Relaxed structures: amorphous Ge50Se25Te25

A learned potential made each cell by melting and quenching, and DFT then relaxed it at 0 K.

A cell of the glass, with its volume free (Ge50Se25Te25), relaxed in r2SCAN+rVV10:
100
Lattice="14.1809 0 0 0 14.1809 0 0 0 14.1809" pbc="T T T"
Ge 7.69 5.993 0.017
Se 9.043 0.304 0.329
Ge 0.569 3.719 0.439
Te 10.975 8.132 0.46
Te 0.788 8.189 0.733
Se 4.685 9.166 0.829
Se 13.523 1.55 0.935
Se 12.736 11.758 0.941
Ge 7.101 1.493 1.052
Ge 5.708 11.288 1.179
Ge 7.429 3.951 1.325
Ge 8.466 8.039 1.399
Ge 2.521 10.127 1.534
Se 11.432 4.148 1.679
Te 2.971 1.44 2.034
Ge 8.013 10.912 2.375
Ge 1.374 5.575 2.587
Te 5.532 4.86 2.816
Ge 12.87 10.029 2.77
Ge 9.333 4.193 2.855
Se 4.56 12.475 3.122
Ge 2.115 13.239 3.304
Te 6.751 1.234 3.693
Te 9.174 6.677 3.748
Ge 8.359 13.263 3.739
Te 10.79 0.36 3.788
Se 3.128 7.063 3.845
Te 1.967 3.259 3.911
Ge 2.248 9.395 4.025
Te 10.395 10.4 4.007
Ge 13.811 5.66 4.548
Te 6.861 9.628 4.487
Ge 6.596 6.575 4.64
Ge 9.896 2.691 4.733
Ge 4.418 10.587 4.729
Se 12.652 7.704 4.917
Te 13.809 11.494 5.121
Ge 0.12 1.477 5.644
Te 2.664 0.27 5.705
Te 12.155 3.874 5.703
Ge 4.641 3.534 5.804
Ge 0.399 8.975 5.859
Ge 3.391 5.854 5.983
Ge 11.289 11.662 6.134
Se 8.065 12.656 6.165
Te 7.081 4.579 6.747
Se 1.017 5.6 6.744
Ge 10.216 13.98 6.67
Ge 6.092 14.156 6.735
Ge 8.575 2.228 6.877
Te 4.707 11.704 7.193
Ge 1.11 3.152 7.388
Ge 10.577 5.902 7.363
Ge 1.982 12.47 7.416
Te 4.089 7.917 7.49
Te 13.247 14.053 7.739
Se 10.646 10.038 7.778
Ge 13.579 8.847 8.218
Te 3.564 3.131 8.313
Te 10.15 3.489 8.74
Se 8.694 7.211 9.01
Ge 1.858 8.242 8.977
Te 12.581 6.463 9.147
Se 14.102 3.335 9.494
Ge 7.853 4.924 9.453
Se 10.35 13.588 9.494
Te 6.33 0.577 9.577
Ge 4.516 5.873 9.74
Ge 0.057 1.008 9.813
Te 7.291 10.858 9.834
Ge 13.451 10.759 9.935
Ge 11.005 11.231 9.886
Te 2.492 13.991 9.856
Se 3.019 10.121 10.098
Ge 8.22 13.226 10.488
Se 2.144 6.373 10.556
Ge 5.02 12.413 10.605
Ge 10.333 7.378 10.878
Ge 1.366 11.729 10.898
Se 5.468 7.854 11.334
Ge 9.34 9.854 11.318
Se 5.308 4.039 11.71
Se 13.297 9.223 11.807
Se 13.405 0.323 11.931
Te 9.287 4.995 12.33
Ge 3.001 8.138 12.346
Te 13.257 4.809 12.599
Se 1.928 2.841 12.653
Ge 5.618 6.102 12.909
Ge 8.028 12.936 12.957
Ge 12.043 2.138 13.125
Ge 5.562 12.681 13.218
Se 1.892 11.571 13.298
Se 9.445 11.084 13.41
Se 5.329 0.871 13.715
Ge 3.99 3.575 13.826
Ge 14.056 10.356 13.775
Ge 1.347 0.62 13.871
Ge 11.228 5.64 14.016
Se 3.511 6.135 14.075

A cell of the glass, with its volume free (Ge50Se25Te25), relaxed in r2SCAN+rVV10:
100
Lattice="14.272 0 0 0 14.272 0 0 0 14.272" pbc="T T T"
Te 2.382 0.946 0.075
Te 0.632 10.572 0.216
Te 5.797 13.51 0.229
Ge 7.66 1.316 0.275
Te 10.829 2.663 0.269
Se 6.274 3.372 0.304
Ge 0.689 5.855 0.525
Ge 4.72 7.868 0.509
Se 10.581 10.881 0.521
Se 7.178 10.034 0.958
Ge 12.401 8.317 1.062
Se 12.711 13.923 1.224
Ge 12.766 11.514 1.349
Ge 3.929 3.6 1.414
Se 0.214 3.793 1.693
Se 9.1 5.714 2.298
Se 0.002 7.222 2.439
Ge 8.835 11.342 2.396
Ge 10.661 7.587 2.814
Ge 1.151 9.538 2.81
Se 3.881 11.861 2.991
Se 4.886 5.165 3.186
Ge 5.813 13.452 3.227
Ge 7.161 7.533 3.252
Ge 12.804 0.911 3.414
Te 3.846 1.303 3.395
Te 12.945 10.449 3.675
Se 9.163 9.241 3.831
Te 7.687 2.201 4.093
Te 10.596 13.744 4.152
Ge 8.737 4.552 4.448
Ge 5.29 3.202 4.466
Te 4.441 8.357 4.517
Te 0.524 13.769 4.745
Te 11.379 4.129 4.776
Ge 11.769 6.779 4.981
Ge 4.596 10.907 5.039
Ge 1.726 1.991 5.103
Se 1.071 5.346 5.164
Te 6.953 11.861 5.286
Ge 7.627 6.509 5.547
Se 0.607 9.071 5.99
Ge 13.913 6.872 6.354
Ge 4.262 3.509 6.712
Te 9.842 7.471 6.677
Ge 10.962 13.929 6.704
Se 3.096 11.508 6.819
Ge 13.418 0.14 6.894
Ge 2.693 5.415 6.878
Ge 4.069 7.476 6.975
Se 3.106 1.496 7.167
Ge 11.668 3.28 7.32
Se 13.865 2.449 7.381
Ge 2.407 9.305 7.57
Ge 6.245 6.45 7.683
Te 9.692 1.696 7.751
Te 11.818 10.176 8.029
Te 7.554 9.759 8.219
Se 5.901 4.132 8.317
Ge 9.193 5.472 8.511
Ge 10.514 12.357 8.57
Te 0.342 13.235 8.812
Ge 13.853 6.816 8.915
Se 6.321 13.058 8.947
Te 1.583 5.086 9.222
Te 11.783 5.019 9.259
Ge 5.106 10.829 9.273
Ge 7.792 7.405 9.49
Se 1.46 9.607 9.752
Ge 8.33 11.809 9.842
Ge 12.304 13.276 10.054
Ge 13.038 9.307 10.259
Se 4.318 7.005 10.384
Te 4.553 1.996 10.835
Se 12.011 1.138 11.105
Ge 6.28 7.986 11.346
Te 3.001 12.722 11.325
Ge 5.606 13.812 11.344
Te 8.291 4.068 11.433
Ge 2.076 1.042 11.533
Ge 2.395 7.901 11.598
Ge 5.755 10.345 11.741
Te 8.149 1.281 11.801
Te 12.818 11.528 11.85
Se 9.258 9.256 11.936
Se 13.944 3.989 12.156
Ge 5.598 4.21 12.289
Ge 9.604 11.697 12.328
Ge 11.154 4.293 12.375
Ge 13.847 6.449 12.587
Ge 10.53 0.373 12.941
Se 3.803 9.579 13.054
Ge 7.217 11.563 13.33
Ge 14.189 0.239 13.455
Se 11.506 6.546 13.501
Se 6.717 6.878 13.468
Te 3.186 5.703 13.854
Ge 13.537 2.616 14.118
Ge 3.134 12.578 14.086
Ge 8.834 8.329 14.194

A cell of the glass, with its volume free (Ge50Se25Te25), relaxed in r2SCAN+rVV10:
100
Lattice="14.0841 0 0 0 14.0841 0 0 0 14.0841" pbc="T T T"
Ge 6.163 0.756 0.605
Se 11.759 8.529 0.784
Se 10.944 12.278 0.765
Ge 4.625 7.903 0.919
Ge 11.635 2.223 1.013
Te 1.755 7.026 1.026
Se 13.964 13.732 0.998
Ge 1.505 1.494 1.103
Se 7.413 8.864 1.072
Te 3.044 10.709 1.159
Ge 6.381 3.709 1.378
Se 3.852 3.54 1.711
Te 13.843 3.551 1.723
Ge 10.463 6.419 1.81
Te 7.068 12.494 1.908
Te 9.89 3.723 2.33
Ge 11.335 0.029 2.383
Ge 8.365 7.391 2.738
Ge 2.773 5.319 3.077
Ge 6.676 5.585 3.053
Se 4.692 6.974 3.314
Ge 13.589 12.773 3.323
Ge 1.871 11.588 3.35
Ge 8.803 14.062 3.365
Ge 2.261 1.064 3.559
Ge 11.838 6.963 3.882
Te 4.066 13.138 3.872
Se 7.215 1.611 4.169
Se 0.044 6.57 4.186
Te 11.803 9.614 4.389
Se 6.166 10.045 4.638
Se 0.34 0.43 4.76
Ge 8.157 8.675 4.854
Te 1.863 9.428 4.99
Ge 8.94 3.137 5.268
Te 3.585 2.548 5.429
Se 6.874 4.886 5.399
Se 10.967 5.562 5.63
Te 8.653 12.482 5.584
Se 11.358 1.103 6.005
Se 13.903 3.496 6.213
Ge 9.844 10.029 6.197
Ge 4.308 0.106 6.356
Ge 7.79 6.884 6.47
Ge 13.557 9.334 6.522
Ge 13.641 6.015 6.587
Ge 5.525 10.079 6.933
Te 2.547 6.075 7.037
Ge 3.147 10.597 6.958
Se 13.236 11.711 7.058
Ge 1.957 3.546 7.335
Ge 10.344 13.539 7.38
Ge 6.507 0.463 7.518
Ge 10.081 7.015 7.49
Te 2.41 12.985 7.723
Ge 8.393 3.096 7.857
Ge 12.105 2.622 7.971
Ge 6.183 7.864 8.029
Ge 11.286 11.336 8.495
Te 6.441 11.936 8.632
Se 2.668 9.481 8.977
Te 13.951 0.841 9.146
Te 9.909 4.889 9.084
Se 4.965 1.672 9.157
Te 9.488 1.13 9.317
Ge 6.44 3.624 9.374
Se 7.969 8.716 9.453
Ge 1.508 6.662 9.575
Ge 1.477 2.846 9.802
Ge 5.525 6.092 9.778
Se 13.992 4.673 9.976
Te 13.036 9.155 9.997
Ge 3.909 11.388 10.123
Se 3.414 5.527 10.766
Se 11.539 12.743 10.848
Ge 7.299 0.814 11.24
Te 11.368 7.103 11.328
Ge 6.676 7.83 11.276
Se 7.113 3.231 11.644
Ge 13.496 0.236 11.806
Se 4.865 9.422 11.792
Te 1.429 12.143 11.922
Ge 12.329 10.813 11.99
Se 8.143 11.462 12.151
Te 2.028 2.098 12.43
Te 0.84 8.308 12.354
Te 11.748 2.737 12.458
Te 4.947 13.526 12.489
Ge 10.56 9.193 12.813
Ge 14.066 4.087 12.96
Ge 8.39 8.013 13.11
Te 9.534 5.649 13.369
Ge 5.941 11.108 13.362
Se 8.496 0.977 13.606
Ge 3.11 4.935 13.616
Ge 13.09 6.691 13.56
Te 5.728 5.746 13.673
Ge 0.106 10.672 13.769
Ge 8.802 12.706 14.025
Ge 2.724 13.179 14.08

A cell of the glass, with its volume free (Ge50Se25Te25), relaxed in r2SCAN+rVV10:
100
Lattice="14.0021 0 0 0 14.0021 0 0 0 14.0021" pbc="T T T"
Se 0.391 4.882 0.346
Ge 5.799 8.516 0.313
Te 1.838 12.351 0.323
Ge 13.606 2.457 0.413
Te 10.264 4.372 0.508
Se 7.764 11.597 0.492
Ge 4.61 11.818 0.46
Se 7.834 1.386 0.801
Ge 5.448 1.988 0.808
Te 11.272 13.739 0.767
Ge 8.287 7.983 0.893
Se 2.094 1.984 1.021
Ge 2.376 8.805 1.013
Ge 10.372 10.957 1.156
Ge 8.009 5.423 1.41
Ge 4.409 5.209 1.826
Ge 12.4 5.719 1.914
Se 4.607 9.765 2.027
Ge 7.404 13.396 2.028
Ge 2.02 4.258 2.077
Se 12.911 10.727 2.531
Ge 13.131 13.108 2.63
Se 5.022 13.358 2.562
Ge 1.708 13.808 2.675
Te 1.203 7.282 3.009
Se 12.583 3.558 3.315
Te 9.516 2.17 3.481
Te 5.312 2.865 3.495
Ge 7.624 4.064 3.509
Se 9.284 10.919 3.503
Te 11.066 7.82 3.884
Te 5.031 6.734 4.024
Se 2.296 11.393 4.046
Ge 8.974 13.351 3.995
Ge 0.755 3.821 4.254
Ge 8.387 8.071 4.541
Ge 11.491 10.614 4.671
Te 11.61 13.592 4.797
Se 5.865 10.406 5.123
Ge 4.387 12.522 5.063
Ge 3.527 4.786 5.208
Ge 2.126 8.392 5.217
Ge 8.038 5.679 5.314
Te 0.924 1.468 5.573
Se 7.498 13.732 5.885
Ge 10.093 2.452 6.05
Se 10.246 4.849 5.968
Ge 0.912 11.885 6.025
Ge 0.095 5.41 6.109
Ge 12.496 7.367 6.076
Se 0.058 9.314 6.256
Ge 4.209 9.258 6.411
Se 2.187 6.448 6.806
Ge 12.546 1.967 6.859
Ge 9.063 8.644 6.936
Se 4.782 3.882 7.132
Se 9.689 10.958 7.084
Ge 8.007 1.817 7.324
Ge 6.595 5.388 7.295
Ge 7.256 11.492 7.374
Te 2.962 11.189 7.754
Ge 5.524 7.57 7.861
Ge 10.902 7.307 7.987
Te 13.392 4.093 8.285
Se 4.983 0.901 8.6
Te 12.094 13.893 8.603
Ge 10.473 4.862 8.702
Se 7.371 8.868 8.681
Ge 9.309 0.547 9.083
Ge 2.6 1.797 9.057
Se 7.797 4.579 9.18
Ge 0.707 8.174 9.489
Ge 2.56 5.168 9.565
Te 11.987 9 9.704
Te 7.731 12.636 10.02
Ge 4.737 12.843 10.041
Te 1.894 13.366 10.141
Te 4.486 7.036 10.227
Ge 5.931 2.175 10.638
Ge 3.979 9.765 10.578
Se 0.629 6.153 11.006
Se 11.383 5.275 11.205
Ge 12.173 0.575 11.267
Te 9.838 1.905 11.294
Te 3.486 3.268 11.352
Te 1.422 9.864 11.552
Te 13.976 2.384 11.657
Ge 11.14 7.583 11.788
Se 10.485 11.304 11.948
Ge 9.047 4.879 12.072
Te 8.525 7.699 12.131
Se 5.655 9.976 12.369
Te 5.21 0.116 12.461
Ge 2.386 0.553 12.605
Ge 8.878 13.065 12.592
Ge 12.538 12.433 12.657
Ge 0.898 7.64 13.083
Te 6.2 4.433 13.705
Te 12.376 8.344 13.899
Se 3.869 7.019 13.976

A cell of the glass, with its volume free (Ge50Se25Te25), relaxed in r2SCAN+rVV10:
100
Lattice="14.0287 0 0 0 14.0287 0 0 0 14.0287" pbc="T T T"
Se 1.256 6.874 0.262
Te 5.487 0.576 0.398
Se 13.868 3.44 0.441
Te 4.916 6.771 0.397
Ge 1.506 1.525 0.721
Ge 8.927 5.329 0.857
Ge 2.709 8.703 0.908
Te 0.79 10.837 0.874
Ge 3.205 12.879 1.053
Se 8.699 1.454 1.429
Ge 11.453 11.245 1.379
Ge 6.483 4.828 1.513
Se 2.985 3.468 1.567
Te 5.034 10.906 1.614
Te 11.927 8.36 1.682
Ge 6.992 12.854 1.834
Se 7.983 9.142 1.904
Ge 5.251 2.632 2.079
Ge 12.317 13.905 2.088
Ge 9.546 7.298 2.442
Ge 13.166 5.024 2.642
Ge 5.91 8.003 2.945
Se 0.432 0.9 3.078
Ge 10.48 1.373 3.089
Te 10.658 4.052 3.264
Te 2.436 7.498 3.46
Se 10.477 11.715 3.579
Se 6.958 5.823 3.677
Ge 13.949 3.073 4.069
Ge 8.547 10.255 4.113
Ge 6.65 13.768 4.291
Ge 12.471 8.654 4.37
Ge 0.686 10.449 4.423
Te 2.9 12.524 4.413
Te 5.079 1.818 4.567
Ge 8.917 0.812 5.035
Te 9.858 7.993 5.005
Ge 5.903 9.704 5.034
Se 12.961 6.239 5.056
Se 1.965 3.562 5.254
Ge 3.652 8.58 5.506
Ge 5.223 12.049 5.552
Se 12.622 2.259 5.945
Ge 1.283 6.152 5.894
Te 13.346 12.41 5.851
Se 8.52 3.036 6
Ge 10.917 4.199 6.152
Ge 1.587 13.786 6.441
Te 4.318 6.305 6.837
Ge 7.033 6.436 6.764
Te 1.384 9.33 6.799
Te 10.243 0.028 7.303
Ge 0.924 2.28 7.263
Se 10.783 10.299 7.288
Te 7.054 9.085 7.473
Ge 8.317 12.179 7.54
Ge 4.623 12.035 7.994
Se 11.118 6.89 8.215
Ge 12.937 11.004 8.22
Se 0.575 5.233 8.292
Ge 8.769 2.111 8.401
Se 2.46 12.839 8.539
Se 4.019 3.168 8.633
Te 6.327 13.991 8.58
Ge 3.102 7.865 8.764
Se 10.938 3.253 9.011
Ge 4.921 9.678 8.961
Te 7.324 5.165 9.194
Ge 9.837 8.975 9.199
Ge 13.425 7.344 9.271
Ge 9.907 5.3 9.536
Ge 12.047 13.098 9.456
Se 13.487 0.749 9.79
Ge 2.433 4.531 9.808
Se 8.532 11.512 9.975
Ge 4.707 1.803 10.588
Se 3.593 6.498 10.75
Te 11.723 9.662 11.052
Se 1.438 9.504 11.175
Ge 6.966 13.245 11.201
Ge 10.558 12.042 11.3
Te 5.852 9.496 11.422
Se 8.733 1.024 11.457
Te 2.259 1.455 11.743
Te 13.055 6.112 11.711
Ge 6.128 6.415 11.7
Ge 10.456 5.8 11.85
Ge 1.245 3.83 11.92
Ge 0.649 11.706 12.166
Te 3.307 12.441 12.336
Ge 12.584 2.815 12.419
Te 5.678 3.616 12.412
Ge 3.458 9.792 12.634
Te 8.733 7.366 12.958
Se 10.239 3.824 13.147
Ge 13.84 8.527 13.172
Ge 3.347 4.646 13.352
Ge 9.579 0.289 13.546
Se 12 0.48 13.607
Te 8.939 11.806 13.726

A cell of the glass, with its volume free (Ge50Se25Te25), relaxed in r2SCAN+rVV10:
100
Lattice="14.1478 0 0 0 14.1478 0 0 0 14.1478" pbc="T T T"
Se 7.843 10.224 0.019
Se 6.708 1.849 0.503
Ge 10.664 5.675 0.929
Te 13.527 11.194 1.015
Ge 13.805 3.07 1.102
Te 3.831 13.442 1.247
Ge 9.694 9.298 1.263
Te 2.67 8.675 1.7
Ge 6.261 7.658 1.758
Ge 10.027 2.387 1.889
Ge 6.159 0.139 2.092
Ge 8.245 12.944 2.073
Ge 13.033 13.804 2.15
Ge 5.063 9.837 2.225
Te 4.628 5.575 2.446
Ge 11.342 10.849 2.415
Te 1.626 3.815 2.549
Te 8.733 7.273 2.698
Se 12.335 2.43 2.859
Ge 1.444 11.295 2.897
Te 12.915 6.956 3.073
Se 7.806 10.982 3.347
Ge 2.413 6.87 3.679
Te 1.021 14.053 3.745
Te 9.528 0.356 3.771
Ge 12.283 9.273 4.023
Ge 11.547 12.704 4.149
Ge 6.225 1.175 4.394
Se 4.04 2.1 4.597
Te 7.655 3.432 4.61
Ge 5.14 4.234 4.661
Ge 5.024 9.619 4.825
Te 3.91 12.07 4.921
Ge 0.075 3.541 4.986
Te 0.302 10.275 5.105
Ge 13.32 5.929 5.498
Se 10.538 8.993 5.64
Se 3.545 7.944 5.703
Ge 7.883 11.657 5.679
Ge 13.63 13.353 5.843
Ge 10.327 11.36 5.942
Se 12.525 1.53 6.135
Se 11.144 5.23 6.327
Ge 6.969 13.869 6.305
Se 6.702 9.83 6.607
Se 1.792 3.798 6.822
Ge 4.759 5.483 6.826
Se 7.028 6.424 6.767
Se 13.818 7.825 7.36
Ge 3.571 12.607 7.428
Te 9.081 0.657 7.534
Ge 7.75 4.038 7.55
Ge 1.33 13.716 7.723
Se 5.363 3.368 8.005
Se 5.405 13.999 8.069
Ge 1.245 2.02 8.333
Ge 12.962 2.262 8.335
Te 11.442 11.808 8.262
Ge 12.218 4.607 8.366
Ge 12.251 9.31 8.672
Ge 0.185 5.937 8.879
Ge 6.532 7.556 9.042
Te 3.66 10.57 9.045
Se 10.183 8.179 9.14
Te 3.747 6.872 9.18
Se 10.325 4.488 9.848
Se 0.505 12.886 9.83
Ge 9.277 13.709 10.016
Se 7.175 5.377 10.229
Ge 4.762 4.602 10.399
Te 7.333 11.742 10.351
Te 12.068 0.966 10.48
Te 1.768 3.181 10.662
Ge 2.551 12.158 10.771
Ge 10.757 6.691 10.934
Te 13.528 9.552 10.936
Ge 13.358 6.969 10.96
Te 3.932 0.278 11.243
Se 8.06 1.588 11.154
Ge 9.069 10.078 11.94
Ge 13.724 2.47 11.95
Ge 3.259 7.557 11.983
Se 5.323 9.032 11.992
Ge 10.28 2.81 12.07
Ge 8.371 6.564 12.061
Ge 5.748 12.748 12.216
Se 10.726 11.86 12.606
Se 4.577 5.648 12.943
Se 2.261 11.109 12.85
Ge 7.393 0.239 13.003
Te 0.366 6.089 13.124
Ge 12.574 4.281 13.423
Ge 6.341 7.322 13.381
Te 8.566 4.551 13.713
Te 11.171 8.012 13.714
Ge 4.612 10.976 13.712
Te 0.526 0.771 13.845
Ge 3.283 1.443 13.768
Ge 9.36 13.235 13.956
Se 10.843 0.971 14.136
